Relaxed point defects in BaHgGeSe4 (Ama2)

Each is one defect in a periodic cell, named by the atoms that it adds and removes. Nearby atoms may have rearranged, and its site needn't be the most stable one. Unless it was free, the lattice is the bulk crystal's, which may come from another functional.

One interstitial Hg atom (Ba8Ge8Hg9Se32, charge +1, atomic moments summing to 0.6 μB), relaxed in r2SCAN+rVV10:
57
Lattice="0 -11.0501 -6.7329 0 11.0501 -6.7329 11.2489 0 -6.7329" pbc="T T T"
Hg 8.498 -1.885 -17.283
Ge 8.449 2.403 -16.971
Se 6.545 2.549 -15.563
Se 10.318 2.512 -15.514
Se 8.422 -4.877 -15.185
Se 8.474 -1.11 -14.859
Hg 8.751 -7.391 -13.87
Hg 8.417 3.606 -13.902
Ge 8.431 -3.157 -13.617
Ba 5.62 0.006 -13.618
Ge 8.428 7.906 -13.564
Ba 11.247 11.045 -13.465
Ba 11.212 0.041 -13.414
Se 10.374 -3.083 -12.227
Se 4.699 2.994 -12.172
Se 10.353 8.028 -12.184
Se 6.596 -2.968 -12.139
Se 0.931 3.023 -12.149
Se 6.568 8.018 -12.104
Se 8.476 -10.356 -11.814
Se 2.822 -0.653 -11.847
Se 8.358 0.59 -11.72
Se 8.434 -6.594 -11.473
Se 2.819 -4.409 -11.454
Se 8.426 4.417 -11.482
Hg 2.817 1.911 -10.515
Hg 8.656 -2.222 -10.408
Ge 2.842 -2.345 -10.263
Ge 8.428 2.38 -10.237
Ba 5.626 -5.48 -10.093
Hg 5.794 -0.049 -10.066
Ba 0.023 5.503 -10.057
Ba 5.618 5.487 -10.084
Ba 11.246 5.537 -10.106
Se 0.916 -2.427 -8.855
Se 10.363 2.487 -8.854
Se 4.72 -2.405 -8.812
Se 0.932 8.511 -8.755
Se 4.703 8.514 -8.829
Se 6.577 2.475 -8.741
Se 2.817 -6.146 -8.424
Se 8.439 -4.833 -8.438
Se 2.826 4.848 -8.438
Se 2.774 -9.914 -8.123
Se 8.39 -1.113 -8.109
Se 2.828 1.095 -8.081
Hg 2.865 7.394 -7.166
Hg 2.378 -3.668 -7.12
Ge 2.808 -7.877 -6.861
Ge 2.814 3.152 -6.858
Ba 5.599 0.001 -6.492
Se 0.904 3.045 -5.446
Se 4.679 3.045 -5.396
Se 2.74 -0.674 -5.049
Se 2.83 -4.43 -4.747
Hg 2.764 1.921 -3.812
Ge 2.787 -2.388 -3.485

One interstitial Ge atom (Ba8Ge9Hg8Se32, charge +4), relaxed in r2SCAN+rVV10:
57
Lattice="0 -11.0501 -6.7329 0 11.0501 -6.7329 11.2489 0 -6.7329" pbc="T T T"
Hg 8.682 -1.85 -17.328
Ge 8.507 2.42 -17.021
Se 6.509 2.578 -15.736
Se 10.273 2.509 -15.451
Se 8.435 -4.917 -15.232
Se 8.582 -1.133 -14.893
Ba 5.629 -0.007 -14.049
Hg 8.226 3.545 -13.941
Hg 9.079 -7.236 -13.845
Ge 8.443 -3.174 -13.659
Ge 8.423 7.892 -13.536
Se 10.399 -3.143 -12.277
Se 6.614 -2.932 -12.218
Se 4.634 2.947 -12.222
Se 10.418 7.981 -12.248
Se 6.63 8.017 -12.021
Se 8.548 -10.34 -11.85
Se 8.49 -6.561 -11.494
Se 2.908 -4.205 -11.473
Se 3.549 -0.215 -11.458
Se 7.709 0.22 -11.455
Se 8.335 4.208 -11.481
Hg 8.835 -2.56 -10.287
Hg 2.502 2.592 -10.304
Ba 5.667 -5.459 -10.193
Ge 3.144 -2.228 -10.195
Ge 5.629 -0.002 -10.192
Ge 8.12 2.234 -10.193
Ba 5.587 5.463 -10.2
Ba 11.242 5.522 -10.202
Ba 0.005 5.512 -9.928
Se 4.737 8.471 -9.023
Se 1.143 -2.277 -8.913
Se 5.231 -2.049 -8.94
Se 6.033 2.045 -8.943
Se 10.114 2.282 -8.899
Se 0.983 8.501 -8.684
Se 2.806 -6.134 -8.495
Se 8.39 -4.876 -8.394
Se 2.875 4.869 -8.387
Se 2.676 -9.915 -8.159
Se 8.403 -1.174 -8.137
Se 2.848 1.174 -8.146
Hg 3.087 7.493 -7.198
Hg 2.159 -3.802 -7.117
Ge 2.789 -7.875 -6.923
Ge 2.835 3.146 -6.801
Ba 0.008 0.037 -6.723
Ba -0.001 11.005 -6.715
Ba 5.608 -0.004 -6.234
Se 0.845 -7.929 -5.531
Se 0.826 3.071 -5.528
Se 4.613 3.024 -5.274
Se 2.678 -0.701 -5.084
Se 2.754 -4.486 -4.776
Hg 2.509 1.881 -3.844
Ge 2.72 -2.429 -3.548

One interstitial Ge atom (Ba8Ge9Hg8Se32, charge +2), loosely relaxed in r2SCAN+rVV10:
57
Lattice="0 -11.0501 -6.7329 0 11.0501 -6.7329 11.2489 0 -6.7329" pbc="T T T"
Ba 11.226 0.038 -20.093
Hg 8.399 -1.903 -17.272
Ge 8.366 2.408 -16.993
Se 10.26 2.457 -15.554
Se 6.495 2.601 -15.553
Se 8.262 -4.834 -15.002
Se 8.39 -1.054 -14.851
Hg 8.459 3.642 -13.941
Hg 9.009 -7.339 -13.786
Ba 5.553 0.114 -13.641
Ge 8.344 -3.033 -13.511
Ba 11.219 0.029 -13.495
Se 10.441 -3.17 -12.372
Se 4.65 3.092 -12.29
Se 10.213 8.082 -12.268
Se 6.456 8.059 -12.186
Se 0.882 3.003 -12.112
Se 6.561 -2.772 -11.947
Se 8.367 -10.374 -11.804
Se 2.881 -0.619 -11.795
Se 8.394 0.526 -11.661
Se 8.364 -6.575 -11.473
Se 2.733 -4.371 -11.476
Se 8.356 4.4 -11.504
Hg 3.022 1.934 -10.538
Ge 2.84 -2.325 -10.225
Ge 6.567 -0.765 -10.24
Ge 8.306 2.393 -10.208
Ba 5.518 -5.476 -10.052
Hg 9.905 -2.206 -10.088
Ba 5.576 5.458 -10.118
Ba 11.101 5.6 -10.142
Ba 0.034 5.398 -9.996
Se 0.881 -2.437 -8.88
Se 6.412 2.38 -8.889
Se 10.302 2.491 -8.879
Se 4.715 8.591 -8.929
Se 4.632 -2.506 -8.676
Se 0.96 8.489 -8.602
Se 2.647 -6.183 -8.483
Se 8.401 -4.824 -8.523
Se 2.845 4.918 -8.367
Se 8.347 -1.117 -8.307
Se 2.68 -9.923 -8.144
Se 2.758 1.151 -8.118
Hg 2.461 -3.727 -7.18
Hg 3.504 7.356 -7.045
Ge 2.687 -7.884 -6.893
Ge 8.294 -3.173 -6.903
Ge 2.774 3.175 -6.84
Ba 5.502 0.075 -6.591
Se 0.831 3.07 -5.47
Se 4.621 3.059 -5.363
Se 2.678 -0.66 -5.007
Se 2.737 -4.43 -4.737
Hg 2.666 1.98 -3.808
Ge 2.686 -2.399 -3.488

One interstitial Ge atom (Ba8Ge9Hg8Se32, charge +3, atomic moments summing to 0.6 μB), loosely relaxed in r2SCAN+rVV10:
57
Lattice="0 -11.0501 -6.7329 0 11.0501 -6.7329 11.2489 0 -6.7329" pbc="T T T"
Ba 11.239 0.061 -20.082
Hg 8.392 -1.877 -17.288
Ge 8.382 2.417 -16.975
Se 6.464 2.577 -15.592
Se 10.227 2.468 -15.487
Se 8.266 -4.848 -15.041
Se 8.417 -1.091 -14.862
Hg 8.327 3.616 -13.918
Hg 9.064 -7.263 -13.725
Ba 5.591 0.136 -13.604
Ge 8.288 7.838 -13.606
Ge 8.323 -3.062 -13.519
Se 10.417 -3.226 -12.376
Se 4.61 3.148 -12.292
Se 10.215 8.089 -12.271
Se 6.455 8.049 -12.161
Se 6.527 -2.813 -11.98
Se 8.411 -10.343 -11.812
Se 2.87 -0.547 -11.839
Se 8.535 0.392 -11.687
Se 2.776 -4.323 -11.459
Se 8.382 -6.544 -11.421
Se 8.304 4.279 -11.442
Hg 2.927 2.011 -10.55
Ge 2.914 -2.246 -10.285
Ge 8.321 2.226 -10.248
Ba 11.097 5.588 -10.189
Hg 9.985 -2.257 -10.061
Ge 6.653 -0.811 -10.144
Ba 5.569 5.498 -10.139
Ba 5.532 -5.456 -10.028
Ba 0.06 5.376 -9.933
Se 6.238 1.761 -9.245
Se 0.973 -2.377 -8.912
Se 4.721 8.626 -8.926
Se 4.822 -2.251 -8.843
Se 10.21 2.455 -8.815
Se 0.982 8.512 -8.572
Se 2.633 -6.088 -8.483
Se 8.408 -4.87 -8.479
Se 2.897 4.936 -8.371
Se 8.363 -1.161 -8.285
Se 2.692 -9.859 -8.14
Se 2.813 1.174 -8.13
Hg 2.154 -3.732 -7.089
Hg 3.533 7.354 -7.051
Ge 2.672 -7.811 -6.91
Ba 0.011 0.016 -6.802
Ge 2.808 3.19 -6.845
Ba 5.502 0.095 -6.407
Se 0.825 3.097 -5.522
Se 0.848 -7.979 -5.416
Se 4.612 3.091 -5.329
Se 2.65 -0.63 -4.992
Se 2.743 -4.396 -4.724
Hg 2.57 2.029 -3.801
Ge 2.699 -2.359 -3.473

Se in place of one Ba atom (Ba7Ge8Hg8Se33, charge +2), loosely relaxed in r2SCAN+rVV10:
56
Lattice="0 -11.0501 -6.7329 0 11.0501 -6.7329 11.2489 0 -6.7329" pbc="T T T"
Hg 8.993 -2.196 -17.067
Ge 8.658 2.53 -17.026
Se 6.719 2.388 -15.677
Se 10.459 2.631 -15.515
Se 8.443 -4.788 -15.218
Se 8.388 -1.078 -14.869
Hg 8.518 3.661 -13.912
Se 10.768 -9.917 -13.557
Ge 8.434 -3.106 -13.566
Ba 5.452 -0.098 -13.588
Ge 8.51 8.006 -13.514
Ba 11.208 -0.012 -13.443
Se 10.331 -3.001 -12.156
Se 4.514 2.932 -12.227
Se 10.493 8.036 -12.227
Se 6.555 -3.024 -12.134
Se 8.872 -10.279 -11.957
Se 6.718 8.206 -12.001
Se 2.607 -0.761 -11.919
Se 8.273 0.586 -11.806
Se 8.549 -6.484 -11.519
Se 2.905 -4.447 -11.497
Se 8.536 4.302 -11.375
Hg 3.269 1.389 -10.522
Hg 8.426 -2.008 -10.444
Ge 2.824 -2.394 -10.269
Ge 8.245 2.236 -10.231
Ba 5.622 5.573 -10.242
Ba 5.644 -5.571 -10.064
Ba 0.119 -5.474 -10.126
Ba 0.007 5.714 -9.903
Se 4.727 8.468 -8.882
Se 0.981 -2.534 -8.764
Se 4.734 -2.496 -8.839
Se 6.387 2.499 -8.787
Se 10.171 2.6 -8.694
Se 0.976 8.662 -8.733
Se 2.896 4.812 -8.471
Se 2.81 -6.273 -8.422
Se 8.374 -4.804 -8.331
Se 2.409 -10.132 -8.15
Se 8.59 -1.026 -8.091
Se 2.81 1.031 -8.046
Hg 2.754 7.39 -7.199
Hg 2.902 -3.545 -7.149
Hg 7.793 3.944 -7.143
Ge 2.701 -8.077 -7.02
Ge 2.854 3.131 -6.873
Ba 5.664 -0.064 -6.68
Se 0.695 -8.211 -5.599
Se 0.924 3.023 -5.485
Se 4.674 2.933 -5.343
Se 2.806 -0.782 -5.141
Se 2.756 -4.502 -4.792
Hg 2.694 1.709 -3.867
Ge 2.792 -2.45 -3.505

Se in place of one Ba atom (Ba7Ge8Hg8Se33, charge -2), relaxed in r2SCAN+rVV10:
56
Lattice="0 -11.0501 -6.7329 0 11.0501 -6.7329 11.2489 0 -6.7329" pbc="T T T"
Hg 8.652 -1.816 -17.271
Ge 8.406 2.322 -16.954
Ba 11.198 -5.549 -16.726
Se 6.532 2.473 -15.485
Se 10.288 2.507 -15.504
Se 8.383 -4.871 -15.068
Se 8.344 -1.084 -14.815
Hg 8.611 -7.575 -13.858
Hg 8.393 3.742 -13.941
Ge 8.454 7.944 -13.575
Ge 8.415 -3.118 -13.549
Ba 11.221 0.015 -13.41
Ba 5.547 -0.03 -13.308
Se 6.538 8.087 -12.185
Se 6.536 -3.017 -12.072
Se 10.283 -2.964 -12.112
Se 10.314 7.949 -12.11
Se 4.615 2.991 -12.023
Se 2.586 -0.844 -11.921
Se 8.561 -10.374 -11.834
Se 8.394 0.714 -11.825
Se 8.317 -6.676 -11.48
Se 8.423 4.482 -11.487
Se 2.782 -4.514 -11.355
Hg 2.519 1.54 -10.658
Hg 8.283 -1.824 -10.417
Ba 11.2 -5.65 -10.278
Ge 2.795 -2.392 -10.21
Ge 8.401 2.43 -10.247
Ba 5.6 5.621 -10.125
Ba 5.571 -5.559 -10.007
Se 4.689 -2.476 -8.77
Se 10.293 2.424 -8.827
Se 6.526 2.565 -8.811
Se 0.917 -2.487 -8.739
Se 2.77 4.789 -8.611
Se 0.644 8.09 -8.596
Se 4.59 8.533 -8.609
Se 8.427 -4.803 -8.477
Se 3.135 -9.624 -8.273
Se 2.779 -6.004 -8.258
Se 2.807 1.02 -8.127
Se 8.653 -1.042 -8.028
Hg 2.712 7.193 -7.103
Hg 2.787 -3.384 -6.974
Ge 2.813 3.131 -7.007
Ba 5.725 0.026 -6.753
Ge 2.782 -7.737 -6.736
Se 4.743 3.123 -5.623
Se 0.828 -8.179 -5.54
Se 0.924 3.108 -5.537
Se 2.848 -0.649 -5.037
Se 2.752 -4.201 -4.584
Hg 2.83 1.902 -4.048
Ge 2.583 -2.07 -3.112
Se 1.463 -0.398 -1.59

Se in place of one Ba atom (Ba7Ge8Hg8Se33, charge -4), relaxed in r2SCAN+rVV10:
56
Lattice="0 -11.0501 -6.7329 0 11.0501 -6.7329 11.2489 0 -6.7329" pbc="T T T"
Se 9.436 0.553 -18.744
Hg 9.13 -1.724 -17.358
Ge 8.229 2.078 -16.913
Se 10.221 2.494 -15.455
Se 6.35 2.695 -15.297
Se 8.496 -4.917 -15.102
Se 8.422 -1.075 -14.916
Hg 8.413 3.668 -13.893
Hg 9.01 -7.694 -13.747
Ge 8.488 -3.111 -13.66
Ge 8.431 7.91 -13.598
Ba 5.416 0.054 -13.501
Ba 11.247 -0.002 -13.421
Se 6.456 -3.028 -12.343
Se 10.414 7.687 -12.34
Se 10.241 -2.96 -12.088
Se 1.797 -0.57 -12.017
Se 4.519 2.877 -11.987
Se 6.726 8.161 -11.978
Se 8.288 0.685 -11.846
Se 8.347 -6.794 -11.464
Se 8.41 4.509 -11.461
Se 2.894 -4.259 -11.449
Hg 2.134 1.698 -10.634
Hg 7.944 -1.971 -10.486
Ge 8.317 2.427 -10.288
Ge 3 -2.071 -10.18
Ba 11.173 -5.551 -10.077
Ba 0.068 -5.515 -10.066
Ba 5.627 -5.519 -10.117
Ba 5.613 5.519 -10.046
Se 10.323 2.411 -9.007
Se 4.691 8.497 -8.752
Se 1.023 -2.504 -8.705
Se 6.55 2.538 -8.746
Se 4.927 -2.669 -8.591
Se 2.884 -6.197 -8.458
Se 8.365 -4.838 -8.473
Se 2.732 4.914 -8.354
Se 2.647 -9.91 -8.223
Se 8.577 -1.127 -8.197
Se 2.816 1.071 -8.184
Hg 2.905 -3.628 -7.161
Hg 2.227 7.67 -7.006
Ge 2.81 -7.908 -6.868
Ge 2.73 3.103 -6.92
Ba 5.817 -0.064 -6.751
Se 11.237 -0.027 -6.778
Se 0.829 -7.713 -5.603
Se 4.797 3.045 -5.642
Se 1.008 2.943 -5.334
Se 2.946 -0.676 -5.083
Se 2.819 -4.506 -4.745
Hg 3.439 2.005 -3.713
Ge 2.916 -2.436 -3.551
Se 0.911 -2.441 -2.268

Se in place of one Ba atom (Ba7Ge8Hg8Se33, charge +1, atomic moments summing to 0.6 μB), loosely relaxed in r2SCAN+rVV10:
56
Lattice="0 -11.0501 -6.7329 0 11.0501 -6.7329 11.2489 0 -6.7329" pbc="T T T"
Hg 9.036 -2.143 -17.107
Ge 8.507 2.42 -16.881
Se 6.582 2.49 -15.51
Se 10.366 2.601 -15.435
Se 8.472 -4.894 -15.113
Se 8.385 -1.138 -14.874
Hg 8.46 3.827 -13.927
Se 10.549 -9.639 -13.69
Ba 5.451 -0.089 -13.565
Ge 8.45 -3.145 -13.537
Ge 8.496 8.003 -13.549
Ba 11.203 -0.004 -13.407
Se 4.476 2.974 -12.177
Se 10.478 7.954 -12.243
Se 6.553 -3.006 -12.13
Se 10.317 -2.981 -12.098
Se 6.694 8.114 -12.044
Se 2.535 -0.735 -11.896
Se 8.244 0.675 -11.887
Se 8.651 -10.392 -11.713
Se 2.851 -4.435 -11.488
Se 8.503 -6.582 -11.402
Se 8.482 4.439 -11.416
Hg 8.382 -1.813 -10.473
Hg 3.29 1.381 -10.508
Ge 2.762 -2.383 -10.255
Ge 8.424 2.34 -10.302
Ba 0.09 -5.56 -10.066
Ba 5.637 -5.522 -10.06
Ba 5.626 5.551 -10.144
Ba 0.029 5.611 -9.972
Se 10.617 2.127 -9.291
Se 4.698 -2.457 -8.861
Se 6.599 2.428 -8.771
Se 4.683 8.448 -8.825
Se 0.941 -2.561 -8.731
Se 2.887 -6.258 -8.44
Se 8.421 -4.743 -8.435
Se 2.873 4.815 -8.441
Se 2.583 -10.121 -8.173
Se 8.575 -0.997 -8.056
Se 2.851 1.008 -8.032
Hg 2.903 -3.57 -7.154
Hg 2.617 7.455 -7.157
Ge 2.689 -8.07 -7.03
Hg 7.786 3.83 -7.004
Ge 2.867 3.112 -6.882
Ba 5.69 -0.09 -6.643
Se 0.544 -7.918 -5.86
Se 1.007 2.978 -5.429
Se 4.767 2.988 -5.433
Se 2.822 -0.793 -5.127
Se 2.797 -4.521 -4.791
Hg 3.027 1.697 -3.852
Ge 2.792 -2.472 -3.502
Se 0.922 -2.429 -2.06

Se in place of one Ba atom (Ba7Ge8Hg8Se33, charge -1, atomic moments summing to 0.7 μB), loosely relaxed in r2SCAN+rVV10:
56
Lattice="0 -11.0501 -6.7329 0 11.0501 -6.7329 11.2489 0 -6.7329" pbc="T T T"
Hg 8.746 -1.746 -17.307
Ge 8.418 2.32 -16.959
Ba 11.213 -5.523 -16.773
Se 6.534 2.476 -15.503
Se 10.306 2.465 -15.5
Se 8.409 -4.907 -15.121
Se 8.403 -1.101 -14.825
Hg 8.458 3.609 -13.89
Hg 8.479 -7.549 -13.832
Ge 8.43 -3.157 -13.602
Ge 8.415 7.892 -13.537
Ba 5.545 0.022 -13.399
Ba 11.233 0.004 -13.32
Se 6.502 -3.053 -12.193
Se 10.351 7.968 -12.193
Se 10.266 -3.02 -12.108
Se 4.657 2.97 -12.081
Se 6.56 8.062 -12.08
Se 8.577 -10.35 -11.87
Se 2.615 -0.716 -11.891
Se 8.367 0.658 -11.785
Se 8.428 4.419 -11.464
Se 8.387 -6.651 -11.439
Se 2.787 -4.413 -11.402
Hg 2.493 1.711 -10.58
Hg 8.251 -1.931 -10.485
Ge 2.777 -2.311 -10.223
Ge 8.415 2.372 -10.215
Ba 11.199 -5.564 -10.096
Ba 5.615 5.494 -10.117
Ba 5.619 -5.504 -10.018
Se 4.688 -2.425 -8.799
Se 6.533 2.507 -8.768
Se 10.301 2.459 -8.77
Se 4.761 8.559 -8.838
Se 0.918 -2.477 -8.74
Se 1.022 8.527 -8.664
Se 2.822 -6.159 -8.38
Se 8.417 -4.87 -8.399
Se 2.762 4.948 -8.396
Se 2.749 -9.895 -8.118
Se 8.405 -1.131 -8.082
Se 2.802 1.128 -8.084
Hg 2.842 -3.572 -7.159
Hg 3.233 7.467 -7.027
Ge 2.753 3.187 -6.871
Ge 2.803 -7.878 -6.793
Ba 5.661 0.005 -6.661
Se 0.873 -7.995 -5.45
Se 4.726 3.122 -5.516
Se 0.96 3.019 -5.345
Se 2.845 -0.628 -4.992
Se 2.775 -4.445 -4.748
Hg 3.11 2.094 -3.71
Ge 2.843 -2.399 -3.528
Se 0.125 -0.283 -1.934

Se in place of one Ba atom (Ba7Ge8Hg8Se33, charge -3, atomic moments summing to 0.6 μB), loosely relaxed in r2SCAN+rVV10:
56
Lattice="0 -11.0501 -6.7329 0 11.0501 -6.7329 11.2489 0 -6.7329" pbc="T T T"
Hg 9.043 -2.03 -17.265
Ge 8.458 2.254 -16.969
Ba 11.243 5.599 -16.745
Se 6.445 2.562 -15.472
Se 10.323 2.553 -15.451
Se 8.482 -4.88 -15.154
Se 8.437 -1.079 -14.942
Hg 8.797 -7.58 -13.879
Hg 8.349 3.661 -13.935
Ge 8.481 -3.107 -13.647
Ge 8.41 7.906 -13.637
Ba 5.455 0.036 -13.526
Se 11.068 -10.82 -13.301
Se 6.458 -3.027 -12.355
Se 10.39 7.736 -12.351
Se 10.219 -2.958 -12.073
Se 4.613 2.874 -12.049
Se 6.686 8.13 -12.028
Se 9.064 -10.532 -11.915
Se 8.315 0.681 -11.878
Se 1.593 -0.549 -11.841
Se 8.468 -6.694 -11.502
Se 8.425 4.484 -11.511
Se 2.863 -4.265 -11.439
Hg 2.235 1.765 -10.653
Hg 7.943 -1.974 -10.493
Ge 8.376 2.412 -10.317
Ba 5.631 -5.524 -10.199
Ge 2.901 -2.081 -10.168
Ba 0.089 -5.55 -10.065
Ba 5.616 5.509 -10.1
Se 10.325 2.422 -8.988
Se 6.589 2.544 -8.759
Se 4.7 8.497 -8.747
Se 4.896 -2.662 -8.636
Se 1.001 -2.6 -8.636
Se 2.948 -6.248 -8.503
Se 8.343 -4.854 -8.503
Se 2.814 4.905 -8.339
Se 8.603 -1.142 -8.214
Se 2.86 1.087 -8.196
Se 2.612 -9.956 -8.099
Hg 2.96 -3.708 -7.164
Hg 2.432 7.604 -7.063
Ge 2.841 -7.905 -6.862
Ge 2.813 3.094 -6.892
Ba 5.801 -0.071 -6.789
Ba 0.036 -0.033 -6.69
Se 0.924 -7.599 -5.547
Se 4.778 2.964 -5.519
Se 1.02 2.944 -5.362
Se 2.95 -0.689 -5.097
Se 2.821 -4.47 -4.713
Hg 3.149 1.893 -3.72
Ge 2.89 -2.405 -3.522
Se 0.951 -2.365 -2.162

Se in place of one Hg atom (Ba8Ge8Hg7Se33, charge +2), loosely relaxed in r2SCAN+rVV10:
56
Lattice="0 -11.0501 -6.7329 0 11.0501 -6.7329 11.2489 0 -6.7329" pbc="T T T"
Hg 8.518 -1.892 -17.291
Ge 8.446 2.367 -16.972
Se 6.523 2.49 -15.568
Se 10.314 2.512 -15.521
Se 8.488 -4.863 -15.181
Se 8.419 -1.118 -14.859
Hg 8.501 -7.407 -13.933
Hg 8.367 3.645 -13.936
Ge 8.434 -3.158 -13.605
Ge 8.42 7.904 -13.611
Ba 5.646 -0.017 -13.482
Ba 11.229 11.016 -13.458
Ba 11.145 -0.025 -13.394
Se 6.523 -3.037 -12.195
Se 4.715 3.025 -12.155
Se 10.338 8.001 -12.209
Se 10.299 -3.027 -12.15
Se 6.563 8.05 -12.146
Se 1.061 2.95 -11.999
Se 8.474 -10.384 -11.816
Se 8.372 0.658 -11.803
Se 2.839 -0.41 -11.575
Se 8.415 -6.642 -11.494
Se 2.797 -4.241 -11.502
Se 8.453 4.404 -11.496
Hg 8.364 -1.906 -10.549
Se 2.901 2.124 -10.368
Ge 8.403 2.365 -10.237
Ba 5.589 -5.527 -10.126
Ba 11.127 -5.467 -10.059
Ge 2.819 -2.274 -10.107
Ba 5.734 5.59 -10.098
Se 2.824 4.295 -8.879
Se 6.53 2.524 -8.793
Se 10.327 2.475 -8.831
Se 0.942 8.516 -8.772
Se 4.704 8.549 -8.829
Se 0.918 -2.52 -8.73
Se 4.718 -2.532 -8.731
Se 8.351 -4.854 -8.451
Se 2.774 -6.191 -8.371
Se 2.796 -9.97 -8.156
Se 2.756 0.841 -8.161
Se 8.444 -1.104 -8.124
Hg 2.818 -3.564 -7.102
Hg 2.884 7.876 -7.044
Ge 2.847 -7.958 -6.916
Ge 2.797 2.913 -6.934
Ba 5.684 -0.019 -6.686
Se 0.92 3.026 -5.531
Se 4.674 3.009 -5.529
Se 2.79 -0.668 -5.086
Se 2.795 -4.467 -4.724
Hg 2.793 1.913 -3.849
Ge 2.796 -2.404 -3.533
Ba 0.002 5.53 -3.389

Se in place of one Hg atom (Ba8Ge8Hg7Se33, charge +1, atomic moments summing to 0.6 μB), loosely relaxed in r2SCAN+rVV10:
56
Lattice="0 -11.0501 -6.7329 0 11.0501 -6.7329 11.2489 0 -6.7329" pbc="T T T"
Hg 8.521 -1.899 -17.27
Ge 8.454 2.375 -16.968
Se 6.553 2.505 -15.551
Se 10.323 2.523 -15.515
Se 8.44 -4.844 -15.195
Se 8.396 -1.09 -14.847
Hg 8.461 -7.398 -13.933
Hg 8.399 3.639 -13.913
Ge 8.415 -3.141 -13.613
Ge 8.442 7.904 -13.603
Ba 5.609 0.026 -13.428
Ba 11.189 -0.033 -13.425
Se 4.806 3.092 -12.305
Se 6.52 -3.014 -12.181
Se 10.288 -3.021 -12.163
Se 10.357 8.037 -12.203
Se 6.588 8.024 -12.129
Se 8.512 -10.384 -11.802
Se 8.405 0.67 -11.812
Se 8.405 -6.633 -11.493
Se 2.797 -4.231 -11.499
Se 2.74 -0.377 -11.521
Se 8.443 4.416 -11.479
Hg 8.382 -1.887 -10.55
Se 2.576 2.079 -10.241
Ge 8.432 2.368 -10.23
Ba 5.613 -5.498 -10.103
Ba 11.147 -5.496 -10.121
Ge 2.771 -2.261 -10.095
Ba 5.66 5.496 -10.117
Ba 11.236 5.54 -10.126
Se 6.561 2.493 -8.776
Se 10.346 2.514 -8.829
Se 2.737 4.29 -8.821
Se 0.94 8.513 -8.801
Se 4.709 8.516 -8.82
Se 0.898 -2.566 -8.694
Se 4.692 -2.505 -8.735
Se 2.798 -6.247 -8.528
Se 8.397 -4.851 -8.444
Se 2.822 -9.974 -8.147
Se 8.454 -1.102 -8.119
Se 2.87 0.827 -8.067
Hg 2.852 -3.776 -7.188
Hg 2.852 7.866 -7.051
Ge 2.894 -7.926 -6.917
Ge 2.795 2.917 -6.889
Ba 5.724 -0.024 -6.639
Se 1.003 -7.972 -5.476
Se 0.924 2.984 -5.466
Se 4.692 3.041 -5.506
Se 2.82 -0.693 -5.104
Se 2.796 -4.483 -4.732
Hg 2.842 1.88 -3.835
Ge 2.815 -2.415 -3.548
Ba 0.003 0.026 -0.02

Se in place of one Ge atom (Ba8Ge7Hg8Se33, charge +2), loosely relaxed in r2SCAN+rVV10:
56
Lattice="0 -11.0501 -6.7329 0 11.0501 -6.7329 11.2489 0 -6.7329" pbc="T T T"
Hg 8.471 -1.832 -17.296
Ba 11.237 -5.378 -16.696
Se 10.149 2.443 -15.572
Se 8.386 -4.794 -15.205
Se 8.425 -1.053 -14.867
Hg 8.978 3.899 -13.852
Ge 8.412 -3.09 -13.605
Ge 8.455 7.956 -13.601
Ba 0.078 -0.057 -13.475
Ba 5.556 -0.032 -13.497
Ba 11.212 -0.008 -13.386
Se 6.53 -2.983 -12.172
Se 10.296 -2.998 -12.169
Se 0.913 2.998 -12.17
Se 4.716 3.004 -12.178
Se 6.576 8.073 -12.162
Se 10.34 8.05 -12.171
Se 8.553 -10.323 -11.965
Se 8.309 0.713 -11.938
Se 2.824 -0.662 -11.725
Se 8.442 -6.511 -11.482
Se 2.804 -4.431 -11.461
Se 8.434 4.535 -11.479
Hg 8.414 -1.862 -10.551
Hg 2.825 1.889 -10.548
Ge 8.358 -8.638 -10.412
Ge 8.49 2.411 -10.399
Ge 2.817 -2.382 -10.174
Ba 5.612 5.543 -10.163
Ba 5.63 -5.383 -9.986
Se 6.227 -8.684 -9.345
Se 10.618 2.365 -9.317
Se 6.694 2.463 -8.834
Se 0.935 8.493 -8.793
Se 4.702 8.512 -8.815
Se 0.948 -2.463 -8.722
Se 4.685 -2.475 -8.726
Se 2.813 -6.239 -8.457
Se 8.472 -4.803 -8.466
Se 2.838 4.827 -8.489
Se 8.453 -1.059 -8.133
Se 2.8 1.185 -8.056
Se 2.81 -10.004 -8.032
Hg 2.811 -3.752 -7.187
Hg 7.865 3.921 -7.116
Hg 2.85 7.485 -7.127
Ge 2.811 -7.919 -6.855
Se 2.839 3.237 -6.783
Ba 5.65 -0.009 -6.673
Se 2.81 -0.812 -5.163
Se 4.998 2.755 -4.753
Se 2.805 -4.494 -4.722
Se 0.593 2.74 -4.681
Hg 2.808 1.545 -3.822
Ge 2.808 -2.442 -3.5
Ba 0.019 -5.524 -3.397
